Relaxed surfaces of Co2TeGe3 (P21/c)

Miller indices refer to the conventional cell with roughly a = 10.8 Å, b = 6.1 Å, c = 6.2 Å, beta = 89.5°. A slab's termination, or an adsorbate's site, needn't be the most stable one. Unless it was free, the lattice is the bulk crystal's, which may come from another functional.

A (100) slab (8 Co, 12 Ge and 4 Te atoms, net moment 4 μB), relaxed in r2SCAN:
24
Lattice="6.0733 0 0 0 6.2767 0 0 0 23.4209" pbc="T T F"
Te 2.296 1.169 7.128
Te 0.741 4.308 7.128
Co 0.02 2.047 7.976
Co 3.017 5.186 7.976
Ge 3.995 3.08 8.264
Ge 5.115 6.218 8.264
Ge 1.331 2.407 9.754
Ge 1.706 5.546 9.754
Co 0.015 0.636 10.457
Co 3.022 3.774 10.457
Ge 4.355 2.003 11.039
Ge 4.755 5.141 11.039
Ge 1.318 1.02 12.382
Ge 1.718 4.159 12.382
Co 3.051 2.387 12.964
Co 6.059 5.526 12.964
Ge 4.368 0.616 13.667
Ge 4.742 3.754 13.667
Ge 2.078 3.082 15.157
Ge 0.958 6.22 15.157
Co 3.057 0.976 15.445
Co 6.053 4.115 15.445
Te 5.333 1.854 16.293
Te 3.777 4.992 16.293
